Trigonal Nb3WPt2Al6 from first principles

This crystal was modelled from Ta2PtAl3 (R-3m; itself a constructed crystal) by replacing Ta by W, then replacing 75% of the W by Nb in an ordered pattern.

Structure relaxed by r2SCAN in our DFT code. Relaxed separately: PBEsol (our DFT code) and the machine-learned potential MACE-MPA-0.

Computing times, on virtual CPUs of a shared AMD EPYC server
Method | k-points | One run
r2SCAN (our DFT code) | 7×7×7 | 1.7 min on 1 CPU
PBEsol (our DFT code) | 7×7×7 | 59 s on 1 CPU
revTPSS (VASP) | 7×7×7 | not given
MACE-MPA-0 | n/a | under 1 s on 1 CPU
One run is the wall time to compute the 12-atom cell from scratch, at fixed geometry with those k-points, plus any analysis of its bands, orbitals and charges, which differs between methods.

The density of states is a broadened average over interpolated bands, and can be 20% or more from the value at the Fermi level itself.

data_Nb3WPt2Al6
_symmetry_space_group_name_H-M 'R3m'
_symmetry_Int_Tables_number 160
_cell_length_a 5.153
_cell_length_b 5.153
_cell_length_c 24.066
_cell_angle_alpha 90
_cell_angle_beta 90
_cell_angle_gamma 120
loop_
_atom_site_label
_atom_site_fract_x
_atom_site_fract_y
_atom_site_fract_z
Al1 0.5002 0.0003 0.2494
Al2 0.1661 0.3322 0.0836
Nb1 0 0 0.8116
Nb2 0 0 0.3079
Nb3 0 0 0.6898
W1 0 0 0.1922
Pt1 0 0 0.9997
Pt2 0 0 0.4997

Property | Method and value
Formation energy (eV/atom) | r2SCAN gives −0.660, PBEsol gives −0.582, MACE-MPA-0 gives −0.554
Volume per atom (Å³) | r2SCAN gives 15.37, PBEsol gives 15.20, MACE-MPA-0 gives 15.34
Bulk modulus (GPa) | r2SCAN gives 189, PBEsol gives 187, MACE-MPA-0 gives 174
Density of states within 0.4 eV of E_F (states/eV per atom) | r2SCAN gives 0.37, PBEsol gives 0.41
Shear modulus (GPa) | r2SCAN gives 123, PBEsol gives 120, MACE-MPA-0 gives 80

It has no band gap in r2SCAN.

At 0 K, PBEsol finds no imaginary vibration at the zone centre. Its r2SCAN energy of mixing from W2PtAl3 and Nb2PtAl3 in the R-3m structure is −18 meV/atom.